Relaxed structures from a DFT study of Cd on In's site at the coherent twin boundary on (111) in InAs (F-43m)

They can include metastable forms and reference structures, such as a clean host or a free molecule. Learned potentials proposed many of the starting structures, and made any amorphous part.

A guest at one site (As120CdIn119, charge -1), relaxed in r2SCAN:
240
Lattice="12.9594 -7.4821 0 0 14.9643 0 0 0 35.287" pbc="T T T"
In 6.477 -3.74 0.002
In 0.002 0.001 0.011
In 4.319 0.001 0.012
In 8.637 0.002 0.001
In 2.16 3.739 0.012
In 10.803 3.743 0.001
In 0 7.478 0.002
In 4.321 7.479 0.001
In 8.643 7.484 0.002
As 6.474 -3.737 2.642
As 10.794 -3.738 2.629
As 0.011 0.006 2.648
As 4.31 0.006 2.648
As 8.634 0.003 2.642
As 2.16 3.729 2.648
As 6.486 3.745 2.629
As 10.806 3.745 2.642
As 0.001 7.475 2.642
As 4.32 7.475 2.642
As 8.647 7.485 2.642
As 2.16 11.216 2.629
In 8.638 -4.981 3.522
In 6.469 -1.24 3.531
In 10.794 -1.247 3.522
In 8.644 2.5 3.522
In 2.161 6.222 3.531
In 6.487 6.235 3.522
In 10.813 6.242 3.531
In 0.005 9.971 3.522
In 4.317 9.971 3.522
In 12.945 -4.979 3.551
In 4.335 2.503 3.551
In 2.161 13.7 3.551
As 8.63 -4.983 6.163
As 2.16 -1.236 6.165
As 6.467 -1.239 6.172
As 10.792 -1.24 6.163
As 0.01 2.489 6.166
As 4.311 2.489 6.165
As 8.651 2.499 6.163
As 2.161 6.219 6.172
As 6.489 6.242 6.163
As 10.814 6.243 6.172
As 0 9.965 6.163
As 4.322 9.966 6.163
In 10.815 -6.206 7.026
In 8.629 -2.487 7.038
In 12.943 -2.521 7.026
In 10.801 1.247 7.044
In 6.466 1.277 7.026
In 4.338 4.961 7.026
In 8.652 4.995 7.037
In 2.161 8.716 7.037
In 6.481 8.73 7.044
In 0.034 12.469 7.026
In 4.288 12.47 7.026
Cd 2.161 1.247 7.054
As 10.809 -6.228 9.692
As 4.309 -2.489 9.692
As 8.638 -2.493 9.697
As 2.16 1.247 9.7
As 10.8 1.247 9.702
As 6.471 1.254 9.692
As -0.001 4.976 9.692
As 4.322 4.976 9.692
As 8.641 4.989 9.697
As 2.16 8.728 9.697
As 6.48 8.729 9.702
As 0.011 12.475 9.692
In 8.648 -4.991 10.569
In 10.806 -1.253 10.569
In 2.16 -1.216 10.585
In 6.472 -1.243 10.559
In 0.027 2.478 10.585
In 4.293 2.478 10.585
In 8.631 2.491 10.568
In 2.16 6.226 10.559
In 6.473 6.229 10.568
In 10.807 6.239 10.559
In 0.002 9.985 10.569
In 4.318 9.985 10.568
As 8.639 -4.985 13.221
As 12.952 -4.984 13.237
As 6.476 -1.245 13.214
As 10.797 -1.247 13.221
As 4.328 2.499 13.237
As 8.641 2.497 13.221
As 2.16 6.231 13.215
As 6.483 6.235 13.221
As 10.804 6.238 13.215
As 0.002 9.974 13.221
As 4.319 9.974 13.221
As 2.16 13.709 13.237
In 6.477 -3.738 14.094
In 10.796 -3.739 14.107
In 0.003 0.002 14.103
In 4.317 0.001 14.102
In 8.636 0.001 14.094
In 2.16 3.738 14.102
In 6.484 3.743 14.107
In 10.802 3.744 14.094
In 0.001 7.479 14.094
In 4.319 7.479 14.094
In 8.643 7.483 14.094
In 2.16 11.219 14.107
As 6.479 -3.74 16.747
As 8.639 0.001 16.747
As 10.801 3.742 16.747
As 0 7.481 16.747
As 4.32 7.481 16.747
As 8.641 7.483 16.747
As 10.796 -3.739 16.757
As -0.001 -0.001 16.754
As 4.321 -0.001 16.754
As 2.16 3.742 16.754
As 6.484 3.743 16.757
As 2.16 11.219 16.757
In 10.799 -6.235 17.631
In 4.319 -2.495 17.631
In 8.636 -2.492 17.631
In 2.16 1.247 17.63
In 6.48 1.247 17.631
In 10.799 1.247 17.625
In -0.001 4.988 17.631
In 4.32 4.988 17.631
In 8.643 4.99 17.631
In 2.16 8.725 17.631
In 6.479 8.729 17.625
In 0 12.469 17.631
As 10.799 -6.235 20.28
As 4.32 -2.495 20.28
As 8.638 -2.493 20.28
As 2.16 1.247 20.28
As 6.48 1.247 20.28
As 10.799 1.247 20.276
As -0.001 4.988 20.28
As 4.32 4.988 20.28
As 8.641 4.989 20.28
As 2.16 8.727 20.28
As 6.48 8.729 20.276
As 0 12.469 20.28
In 8.638 -4.988 21.159
In 2.159 -1.248 21.16
In 6.478 -1.247 21.162
In 10.798 -1.247 21.159
In -0.001 2.494 21.16
In 4.32 2.494 21.16
In 8.64 2.494 21.159
In 2.159 6.234 21.162
In 6.48 6.235 21.159
In 10.8 6.235 21.162
In -0.001 9.975 21.159
In 4.319 9.975 21.159
As 8.639 -4.988 23.805
As 2.16 -1.248 23.805
As 6.479 -1.247 23.807
As 10.799 -1.247 23.805
As -0.001 2.494 23.805
As 4.32 2.494 23.805
As 8.64 2.494 23.805
As 2.16 6.234 23.807
As 6.48 6.235 23.805
As 10.8 6.235 23.807
As 0 9.975 23.805
As 4.32 9.975 23.805
In 6.479 -3.742 24.694
In 10.798 -3.741 24.694
In 0 0 24.694
In 4.318 0 24.694
In 8.639 0 24.694
In 2.159 3.74 24.694
In 6.479 3.741 24.694
In 10.799 3.74 24.694
In -0.001 7.481 24.694
In 4.32 7.481 24.694
In 8.639 7.482 24.694
In 2.159 11.222 24.694
As 6.48 -3.742 27.347
As 10.799 -3.741 27.348
As 0.001 0 27.347
As 4.319 0 27.347
As 8.64 0 27.347
As 2.16 3.74 27.347
As 6.48 3.741 27.348
As 10.8 3.741 27.347
As 0 7.482 27.347
As 4.32 7.482 27.347
As 8.639 7.482 27.347
As 2.16 11.223 27.348
In 8.64 -4.988 28.232
In 2.16 -1.247 28.232
In 6.479 -1.247 28.23
In 10.8 -1.247 28.232
In 0 2.494 28.232
In 4.32 2.494 28.232
In 8.64 2.494 28.232
In 2.16 6.234 28.23
In 6.48 6.235 28.232
In 10.801 6.235 28.23
In 0 9.976 28.232
In 4.32 9.976 28.232
As 8.64 -4.988 30.874
As 2.16 -1.247 30.873
As 6.478 -1.246 30.871
As 10.8 -1.247 30.874
As 0 2.493 30.874
As 4.319 2.493 30.874
As 8.64 2.494 30.874
As 2.16 6.233 30.871
As 6.48 6.235 30.874
As 10.801 6.236 30.871
As 0 9.976 30.874
As 4.32 9.976 30.874
In 10.8 -6.236 31.76
In 4.32 -2.493 31.76
In 8.637 -2.493 31.757
In 2.16 1.247 31.763
In 6.479 1.247 31.76
In 10.8 1.247 31.761
In 0.001 4.987 31.76
In 4.32 4.987 31.76
In 8.642 4.989 31.757
In 2.16 8.726 31.757
In 6.48 8.729 31.761
In 0.001 12.471 31.76
As 10.803 -6.235 34.4
As 4.318 -2.492 34.4
As 8.634 -2.491 34.397
As 2.16 1.247 34.403
As 6.477 1.247 34.4
As 10.8 1.247 34.403
As 0.001 4.985 34.4
As 4.319 4.985 34.4
As 8.645 4.991 34.397
As 2.16 8.723 34.397
As 6.48 8.729 34.403
As 0.002 12.472 34.4
In 10.795 -3.738 35.28
In 6.486 3.744 35.281
In 2.161 11.217 35.281

A guest at one site (As120CdIn119, charge -1), relaxed in r2SCAN:
240
Lattice="12.9594 -7.4821 0 0 14.9643 0 0 0 35.287" pbc="T T T"
In 6.479 -3.742 -0.003
In 10.799 -3.74 -0.003
In 0.001 0 0
In 4.32 0.002 0.003
In 8.64 0 0
In 2.162 3.74 0.003
In 6.479 3.74 0.003
In 10.801 3.742 -0.003
In -0.001 7.482 -0.003
In 4.32 7.482 0
In 8.641 7.482 -0.003
In 2.161 11.222 -0.003
As 10.799 -3.739 2.637
As 0.002 0.001 2.641
As 4.32 0.005 2.643
As 8.638 0.001 2.64
As 12.958 0 2.637
As 2.164 3.739 2.643
As 6.476 3.739 2.643
As 10.801 3.743 2.637
As 4.32 7.481 2.64
As 8.642 7.483 2.637
As 2.161 11.222 2.637
As 6.479 11.222 2.637
In 8.64 -4.988 3.524
In 2.163 -1.249 3.525
In 6.478 -1.249 3.525
In 10.799 -1.246 3.527
In 0 2.498 3.525
In 8.641 2.498 3.525
In 2.158 6.234 3.525
In 6.483 6.234 3.525
In 10.801 6.236 3.527
In 0.001 9.977 3.524
In 4.32 9.975 3.527
In 4.32 2.494 3.555
As 8.64 -4.987 6.163
As 2.162 -1.247 6.161
As 6.479 -1.247 6.161
As 10.801 -1.247 6.166
As 0.001 2.496 6.161
As 4.32 2.494 6.188
As 8.64 2.496 6.161
As 2.16 6.234 6.161
As 6.481 6.235 6.161
As 10.8 6.236 6.166
As 0.001 9.977 6.163
As 4.32 9.977 6.166
In 10.802 -6.232 7.054
In 4.321 -2.492 7.061
In 8.638 -2.493 7.054
In 2.15 1.242 7.08
In 6.491 1.242 7.08
In 10.799 1.25 7.054
In 0.002 4.988 7.061
In 4.321 5.001 7.08
In 8.639 4.988 7.061
In 2.16 8.727 7.054
In 6.482 8.727 7.054
In 0.004 12.471 7.054
As 4.32 -2.478 9.711
As 8.648 -2.501 9.704
As 10.81 1.244 9.704
As 2.167 1.251 9.705
As 6.474 1.251 9.705
As 0.014 4.98 9.711
As 4.32 4.98 9.705
As 8.626 4.98 9.711
As 12.951 4.981 9.704
As 2.158 8.739 9.704
As 6.482 8.74 9.704
As 10.789 8.726 9.704
In 8.639 -4.988 10.58
In 10.811 -1.254 10.572
In 2.143 -1.22 10.562
In 6.496 -1.22 10.562
In 0.015 2.466 10.561
Cd 4.32 2.493 10.583
In 8.625 2.466 10.561
In 2.192 6.235 10.562
In 6.448 6.236 10.561
In 10.787 6.228 10.572
In 0 9.976 10.58
In 4.32 9.99 10.572
As 8.64 -4.988 13.228
As 2.169 -1.241 13.218
As 6.471 -1.241 13.218
As 10.799 -1.246 13.222
As 0.01 2.499 13.217
As 4.32 2.494 13.22
As 8.631 2.499 13.217
As 2.161 6.224 13.218
As 6.48 6.224 13.217
As 10.801 6.236 13.222
As 0 9.976 13.228
As 4.32 9.975 13.222
In 6.478 -3.732 14.093
In 10.808 -3.744 14.093
In 0.007 0.004 14.09
In 4.32 0.033 14.107
In 8.632 0.004 14.09
In 2.188 3.724 14.107
In 6.452 3.724 14.107
In 10.791 3.738 14.093
In 0.007 7.476 14.093
In 4.32 7.473 14.09
In 8.632 7.476 14.093
In 2.162 11.232 14.093
As 10.799 -3.739 16.747
As 0.003 0.001 16.745
As 8.637 0.001 16.745
As 12.957 -0.001 16.747
As 10.8 3.743 16.747
As 4.32 7.479 16.745
As 8.642 7.481 16.747
As 2.161 11.221 16.747
As 6.478 11.222 16.747
As 4.32 -0.009 16.761
As 2.152 3.745 16.761
As 6.487 3.745 16.76
In 10.801 -6.235 17.622
In 8.637 -2.493 17.622
In 12.955 -2.492 17.633
In 2.163 1.248 17.628
In 6.477 1.248 17.628
In 10.797 1.248 17.622
In 4.32 4.984 17.628
In 8.643 4.99 17.633
In 2.16 8.726 17.622
In 6.479 8.726 17.622
In 0.002 12.471 17.622
In 4.319 12.466 17.633
As 10.8 -6.235 20.275
As 8.639 -2.494 20.274
As 12.956 -2.492 20.283
As 2.159 1.246 20.28
As 6.48 1.246 20.28
As 10.799 1.247 20.274
As 4.32 4.989 20.28
As 8.643 4.99 20.283
As 2.159 8.728 20.275
As 6.48 8.728 20.275
As 0.001 12.47 20.275
As 4.32 12.466 20.283
In 8.639 -4.989 21.153
In 2.159 -1.248 21.157
In 6.479 -1.248 21.157
In 10.796 -1.246 21.158
In -0.001 2.494 21.157
In 4.319 2.493 21.156
In 8.639 2.494 21.157
In 2.159 6.235 21.157
In 6.48 6.235 21.157
In 10.802 6.236 21.158
In -0.001 9.976 21.153
In 4.319 9.972 21.158
As 8.639 -4.989 23.802
As 2.159 -1.248 23.805
As 6.48 -1.248 23.805
As 10.797 -1.247 23.805
As -0.001 2.494 23.805
As 4.319 2.494 23.805
As 8.64 2.494 23.805
As 2.159 6.235 23.805
As 6.48 6.235 23.805
As 10.801 6.236 23.806
As 0 9.976 23.802
As 4.319 9.974 23.805
In 10.798 -3.742 24.69
In 0 0 24.693
In 4.319 -0.001 24.69
In 8.638 0 24.692
In 12.958 0 24.69
In 2.159 3.74 24.69
In 6.479 3.74 24.69
In 10.799 3.741 24.69
In 4.319 7.48 24.693
In 8.639 7.482 24.69
In 2.159 11.222 24.69
In 6.479 11.222 24.69
As 6.48 -3.742 27.346
As 10.799 -3.741 27.346
As 0 0 27.348
As 4.32 0 27.346
As 8.639 0 27.348
As 2.16 3.741 27.346
As 6.479 3.741 27.346
As 10.8 3.741 27.346
As 0 7.482 27.346
As 4.32 7.482 27.348
As 8.64 7.482 27.346
As 2.16 11.223 27.346
In 8.64 -4.988 28.229
In 2.161 -1.247 28.229
In 6.479 -1.247 28.229
In 10.8 -1.247 28.229
In 0 2.494 28.229
In 4.32 2.494 28.229
In 8.64 2.494 28.229
In 2.16 6.235 28.229
In 6.48 6.235 28.229
In 10.799 6.235 28.229
In 0 9.976 28.229
In 4.32 9.976 28.229
As 8.639 -4.988 30.872
As 2.16 -1.247 30.872
As 6.479 -1.247 30.872
As 10.8 -1.248 30.872
As 0 2.494 30.872
As 4.32 2.494 30.873
As 8.639 2.494 30.872
As 2.16 6.234 30.872
As 6.479 6.234 30.872
As 10.799 6.234 30.872
As 0 9.976 30.872
As 4.32 9.977 30.872
In 10.8 -6.235 31.756
In 4.32 -2.494 31.758
In 8.639 -2.494 31.756
In 2.16 1.247 31.757
In 6.48 1.247 31.757
In 10.799 1.247 31.756
In 0.001 4.988 31.758
In 4.32 4.988 31.757
In 8.639 4.988 31.758
In 2.16 8.729 31.756
In 6.48 8.729 31.756
In 0 12.471 31.756
As 10.8 -6.235 34.398
As 4.32 -2.493 34.4
As 8.639 -2.493 34.398
As 2.16 1.247 34.4
As 6.479 1.247 34.4
As 10.798 1.247 34.398
As 0.001 4.987 34.4
As 4.32 4.988 34.4
As 8.638 4.987 34.4
As 2.16 8.728 34.398
As 6.48 8.728 34.398
As 0.001 12.471 34.398

A guest at one site (As120CdIn119, charge -1), relaxed in r2SCAN:
240
Lattice="12.9594 -7.4821 0 0 14.9643 0 0 0 35.287" pbc="T T T"
In 0.012 0.007 0.003
In 4.32 -0.017 0.024
In 8.629 0.007 0.004
In 2.145 3.75 0.024
In 6.495 3.75 0.024
In 4.32 7.469 0.003
As 10.791 -3.736 2.638
As 0.014 0.008 2.645
As 4.32 0.01 2.64
As 8.627 0.008 2.645
As 12.951 0.006 2.638
As 2.169 3.736 2.639
As 6.472 3.737 2.64
As 10.809 3.746 2.638
As 4.32 7.467 2.645
As 8.649 7.488 2.638
As 2.16 11.213 2.638
As 6.481 11.214 2.639
In 8.64 -4.988 3.512
In 2.192 -1.247 3.496
In 6.449 -1.246 3.496
In 10.788 -1.24 3.508
In 0.016 2.522 3.496
Cd 4.321 2.495 3.516
In 8.625 2.522 3.496
In 2.145 6.208 3.496
In 6.497 6.208 3.496
In 10.812 6.243 3.508
In 0.001 9.976 3.512
In 4.321 9.963 3.508
As 8.64 -4.988 6.16
As 2.162 -1.236 6.152
As 6.479 -1.236 6.152
As 10.801 -1.247 6.158
As 0.01 2.49 6.152
As 4.32 2.494 6.153
As 8.631 2.49 6.152
As 2.169 6.229 6.152
As 6.472 6.229 6.152
As 10.799 6.235 6.158
As 0.001 9.976 6.16
As 4.321 9.978 6.158
In 10.809 -6.23 7.032
In 4.321 -2.485 7.031
In 8.633 -2.488 7.032
In 2.189 1.264 7.047
In 6.452 1.264 7.047
In 10.792 1.252 7.032
In 0.008 4.985 7.03
In 4.321 4.956 7.047
In 8.634 4.985 7.031
In 2.162 8.72 7.032
In 6.48 8.72 7.032
In 0.009 12.476 7.032
As 10.8 -6.234 9.695
As 4.32 -2.493 9.695
As 8.639 -2.494 9.695
As 2.155 1.244 9.709
As 6.485 1.244 9.709
As 10.799 1.248 9.695
As 0.001 4.988 9.695
As 4.32 4.994 9.709
As 8.639 4.988 9.695
As 2.16 8.728 9.695
As 6.48 8.728 9.695
As 0.001 12.471 9.695
In 8.64 -4.988 10.57
In 2.16 -1.248 10.578
In 6.48 -1.248 10.578
In 10.8 -1.248 10.57
In -0.001 2.495 10.578
In 4.32 2.494 10.571
In 8.641 2.495 10.578
In 2.159 6.236 10.578
In 6.481 6.236 10.578
In 10.799 6.235 10.57
In 0 9.976 10.57
In 4.32 9.977 10.57
As 8.64 -4.988 13.221
As 6.479 -1.249 13.228
As 10.799 -1.246 13.221
As -0.001 2.496 13.227
As 4.32 2.494 13.224
As 8.642 2.496 13.228
As 2.158 6.236 13.227
As 6.483 6.236 13.228
As 10.801 6.236 13.221
As 0 9.976 13.221
As 4.32 9.975 13.221
As 2.161 13.715 13.228
In 10.798 -3.74 14.103
In 0.001 0 14.102
In 4.32 0.001 14.104
In 8.639 0 14.102
In 12.957 0.001 14.103
In 2.161 3.74 14.104
In 6.479 3.74 14.104
In 10.801 3.742 14.103
In 4.32 7.481 14.102
In 8.642 7.483 14.103
In 2.16 11.221 14.103
In 6.479 11.221 14.103
As 6.48 -3.742 16.752
As 10.799 -3.741 16.752
As 0 0 16.752
As 4.32 0 16.753
As 8.64 0 16.752
As 2.16 3.741 16.753
As 6.48 3.741 16.753
As 10.801 3.742 16.752
As -0.001 7.483 16.752
As 4.32 7.482 16.752
As 8.641 7.483 16.752
As 2.16 11.222 16.752
In 10.8 -6.235 17.634
In 4.32 -2.495 17.633
In 8.639 -2.494 17.634
In 2.16 1.247 17.633
In 6.48 1.247 17.634
In 10.799 1.247 17.634
In -0.001 4.988 17.632
In 4.32 4.988 17.633
In 8.64 4.988 17.632
In 2.16 8.728 17.634
In 6.48 8.728 17.634
In 0.001 12.47 17.634
As 10.8 -6.235 20.28
As 4.32 -2.495 20.279
As 8.639 -2.494 20.28
As 2.16 1.247 20.28
As 6.48 1.247 20.28
As 10.799 1.247 20.28
As -0.001 4.988 20.279
As 4.32 4.988 20.28
As 8.64 4.988 20.279
As 2.16 8.729 20.28
As 6.48 8.729 20.28
As 0 12.47 20.28
In 8.639 -4.989 21.163
In 2.16 -1.248 21.163
In 6.479 -1.248 21.163
In 10.799 -1.247 21.163
In 0 2.494 21.163
In 4.319 2.494 21.163
In 8.639 2.494 21.163
In 2.159 6.234 21.163
In 6.48 6.234 21.163
In 10.799 6.235 21.163
In 0 9.976 21.163
In 4.319 9.976 21.163
As 8.639 -4.988 23.806
As 2.16 -1.248 23.806
As 6.479 -1.248 23.806
As 10.799 -1.247 23.807
As 0 2.494 23.806
As 4.32 2.494 23.806
As 8.639 2.494 23.806
As 2.159 6.234 23.806
As 6.48 6.234 23.806
As 10.799 6.235 23.807
As 0 9.976 23.806
As 4.32 9.976 23.807
In 6.479 -3.742 24.697
In 10.799 -3.742 24.697
In 0 0 24.695
In 4.319 0 24.697
In 8.638 0 24.695
In 2.16 3.74 24.697
In 6.479 3.74 24.697
In 10.799 3.74 24.697
In -0.001 7.482 24.697
In 4.319 7.481 24.695
In 8.639 7.482 24.697
In 2.159 11.222 24.697
As 6.48 -3.741 27.349
As 10.8 -3.741 27.349
As 0.002 0.001 27.345
As 4.32 0 27.348
As 8.638 0.001 27.345
As 2.161 3.741 27.348
As 6.479 3.741 27.348
As 10.8 3.741 27.349
As 0 7.482 27.349
As 4.32 7.48 27.345
As 8.64 7.482 27.349
As 2.16 11.223 27.349
In 8.64 -4.988 28.236
In 2.16 -1.246 28.235
In 6.48 -1.246 28.235
In 10.797 -1.246 28.231
In 0.001 2.494 28.235
In 4.32 2.494 28.238
In 8.639 2.494 28.235
In 2.161 6.235 28.235
In 6.48 6.235 28.235
In 10.803 6.237 28.231
In 0 9.976 28.236
In 4.32 9.973 28.232
As 8.64 -4.988 30.876
As 2.161 -1.245 30.874
As 6.478 -1.245 30.874
As 10.794 -1.244 30.87
As 0.003 2.494 30.874
As 4.32 2.494 30.877
As 8.637 2.494 30.874
As 2.161 6.232 30.874
As 6.478 6.232 30.874
As 10.805 6.238 30.87
As 0 9.976 30.876
As 4.32 9.97 30.87
In 10.803 -6.233 31.762
In 8.636 -2.493 31.762
In 12.954 -2.491 31.753
In 2.162 1.248 31.772
In 6.478 1.248 31.772
In 10.797 1.249 31.762
In 4.32 4.986 31.772
In 8.645 4.991 31.754
In 2.16 8.725 31.762
In 6.481 8.725 31.762
In 0.004 12.471 31.762
In 4.32 12.464 31.754
As 10.806 -6.232 34.402
As 8.634 -2.49 34.402
As 12.953 -2.49 34.388
As 2.17 1.253 34.408
As 6.47 1.253 34.408
As 10.794 1.25 34.402
As 4.32 4.976 34.408
As 8.646 4.992 34.389
As 2.16 8.722 34.402
As 6.48 8.722 34.402
As 0.006 12.474 34.402
As 4.32 12.463 34.389
In 10.797 -3.734 35.283
In 12.953 -0.001 35.283
In 10.803 3.748 35.283
In 8.647 7.481 35.283
In 2.165 11.218 35.283
In 6.476 11.218 35.283

A guest at one site (As120CdIn119, charge -1), relaxed in r2SCAN:
240
Lattice="12.9594 -7.4821 0 0 14.9643 0 0 0 35.287" pbc="T T T"
In 6.48 -3.741 -0.003
In 10.8 -3.741 -0.002
In 0 0 -0.002
In 4.319 0 -0.002
In 2.16 3.741 -0.002
In 6.48 3.741 -0.003
In 10.8 3.742 -0.002
In 0 7.482 -0.003
In 8.64 7.482 -0.002
In 2.16 11.224 -0.002
As 6.48 -3.741 2.639
As 10.8 -3.741 2.64
As 0 0 2.64
As 4.319 0 2.64
As 8.64 0 2.635
As 2.159 3.741 2.64
As 6.479 3.741 2.64
As 10.799 3.742 2.64
As 0 7.483 2.639
As 4.32 7.482 2.635
As 8.64 7.482 2.64
As 2.16 11.224 2.64
In 8.641 -4.988 3.526
In 2.159 -1.246 3.53
In 6.481 -1.246 3.524
In 10.799 -1.246 3.523
In 0 2.493 3.53
In 4.319 2.494 3.527
In 8.64 2.493 3.523
In 2.161 6.236 3.523
In 6.479 6.236 3.523
In 10.801 6.236 3.53
In 0 9.977 3.527
In 4.32 9.975 3.523
As 8.642 -4.989 6.166
As 2.16 -1.246 6.168
As 6.483 -1.246 6.162
As 10.798 -1.244 6.162
As 0 2.494 6.168
As 4.318 2.493 6.166
As 8.638 2.491 6.162
As 2.162 6.238 6.162
As 6.477 6.236 6.162
As 10.8 6.236 6.168
As 0 9.979 6.166
As 4.321 9.973 6.162
In 10.801 -6.235 7.069
In 4.324 -2.496 7.05
In 8.642 -2.495 7.059
In 2.16 1.247 7.069
In 6.478 1.247 7.059
In 10.8 1.249 7.059
In 0.001 4.993 7.05
In 4.319 4.987 7.059
In 8.636 4.986 7.05
In 2.16 8.732 7.059
In 6.482 8.729 7.059
In 0 12.471 7.069
As 10.81 -6.241 9.714
As 4.327 -2.498 9.694
As 8.646 -2.498 9.707
As 2.15 1.241 9.714
As 6.474 1.243 9.707
As 10.8 1.254 9.707
As 0 4.996 9.694
As 4.314 4.984 9.707
As 8.633 4.984 9.694
As 2.16 8.736 9.707
As 6.486 8.726 9.707
As 0 12.482 9.714
In 8.651 -4.995 10.595
In 2.175 -1.256 10.617
In 6.482 -1.254 10.588
In 10.803 -1.241 10.588
In 0 2.512 10.617
In 4.308 2.487 10.595
In 8.632 2.495 10.588
In 2.155 6.24 10.588
In 6.476 6.228 10.588
In 10.783 6.226 10.616
In 0 9.989 10.595
In 4.326 9.977 10.588
As 8.653 -4.996 13.236
As 6.49 -1.252 13.23
As 2.152 -1.242 13.232
As 10.799 -1.237 13.23
As 0 2.484 13.231
As 4.307 2.487 13.236
As 8.631 2.488 13.23
As 2.161 6.246 13.23
As 6.47 6.231 13.23
As 10.808 6.24 13.231
As 0 9.992 13.236
As 4.329 9.971 13.23
In 6.492 -3.748 14.099
In 10.831 -3.741 14.087
Cd 0 0 14.108
In 4.305 -0.027 14.087
In 8.64 0 14.104
In 2.128 3.741 14.087
In 6.467 3.734 14.099
In 10.783 3.768 14.087
In 0 7.496 14.099
In 4.32 7.482 14.104
In 8.654 7.454 14.087
In 2.175 11.25 14.087
As 10.8 -3.752 16.744
As 6.479 -3.741 16.75
As 0 0 16.746
As 4.31 0.004 16.744
As 2.159 3.73 16.744
As 6.481 3.742 16.75
As 10.808 3.747 16.744
As 0 7.48 16.75
As 8.649 7.487 16.744
As 2.151 11.229 16.744
As 8.64 0 16.753
As 4.32 7.482 16.753
In 10.827 -6.252 17.633
In 4.312 -2.49 17.617
In 8.647 -2.5 17.62
In 2.131 1.23 17.634
In 6.47 1.243 17.62
In 10.8 1.256 17.62
In -0.001 4.979 17.617
In 4.312 4.982 17.62
In 8.647 4.992 17.617
In 2.158 8.738 17.62
In 6.488 8.725 17.62
In -0.001 12.502 17.634
As 10.792 -6.231 20.287
As 4.317 -2.493 20.272
As 8.638 -2.495 20.274
As 6.48 1.248 20.274
As 10.8 1.245 20.274
As 2.167 1.251 20.287
As 0 4.985 20.272
As 4.321 4.987 20.274
As 8.642 4.989 20.272
As 2.158 8.727 20.274
As 6.479 8.73 20.274
As 0 12.461 20.287
In 6.477 -1.247 21.149
In 10.799 -1.25 21.149
In 8.641 2.495 21.149
In 2.159 6.232 21.149
In 6.481 6.235 21.149
In 4.317 9.977 21.149
In 8.635 -4.987 21.159
In 2.156 -1.246 21.154
In -0.001 2.49 21.154
In 4.323 2.496 21.16
In 10.802 6.236 21.154
In -0.001 9.971 21.159
As 8.636 -4.987 23.808
As 2.16 -1.248 23.805
As 6.479 -1.247 23.8
As 10.799 -1.248 23.8
As 0 2.495 23.805
As 4.323 2.496 23.808
As 8.64 2.494 23.8
As 2.16 6.234 23.8
As 6.48 6.235 23.8
As 10.798 6.234 23.805
As 0 9.972 23.808
As 4.319 9.976 23.8
In 6.476 -3.74 24.689
In 10.798 -3.741 24.688
In -0.001 -0.001 24.687
In 4.32 0 24.688
In 8.639 -0.001 24.685
In 2.16 3.741 24.688
In 6.482 3.742 24.689
In 10.799 3.74 24.688
In -0.001 7.478 24.689
In 4.319 7.481 24.685
In 8.638 7.482 24.688
In 2.159 11.222 24.688
As 6.478 -3.74 27.347
As 10.799 -3.741 27.346
As 0 0 27.346
As 4.32 0 27.346
As 8.639 0 27.344
As 2.16 3.741 27.346
As 6.481 3.742 27.347
As 10.799 3.741 27.346
As 0 7.48 27.347
As 4.32 7.482 27.344
As 8.639 7.482 27.346
As 2.16 11.223 27.346
In 8.639 -4.988 28.225
In 2.16 -1.247 28.226
In 6.48 -1.246 28.226
In 10.799 -1.247 28.226
In 0 2.494 28.226
In 4.32 2.494 28.225
In 8.64 2.493 28.226
In 2.161 6.235 28.226
In 6.48 6.236 28.226
In 10.8 6.235 28.226
In 0 9.976 28.225
In 4.319 9.976 28.226
As 8.639 -4.989 30.871
As 2.159 -1.247 30.872
As 6.48 -1.247 30.872
As 10.799 -1.247 30.872
As 0 2.494 30.872
As 4.319 2.494 30.871
As 8.639 2.493 30.872
As 2.16 6.235 30.872
As 6.479 6.235 30.872
As 10.799 6.235 30.872
As 0 9.976 30.871
As 4.319 9.976 30.872
In 10.799 -6.235 31.754
In 4.32 -2.494 31.754
In 8.64 -2.495 31.754
In 2.16 1.247 31.754
In 6.479 1.247 31.754
In 10.8 1.247 31.754
In 0 4.988 31.754
In 4.32 4.987 31.754
In 8.639 4.988 31.754
In 2.159 8.729 31.754
In 6.48 8.729 31.754
In 0 12.47 31.754
As 10.799 -6.235 34.399
As 4.32 -2.494 34.399
As 8.64 -2.495 34.398
As 2.16 1.247 34.399
As 6.479 1.247 34.399
As 10.8 1.248 34.399
As 0 4.988 34.399
As 4.319 4.987 34.399
As 8.639 4.988 34.399
As 2.159 8.73 34.399
As 6.48 8.729 34.399
As 0 12.47 34.399
In 8.64 0 35.28
In 4.32 7.482 35.28
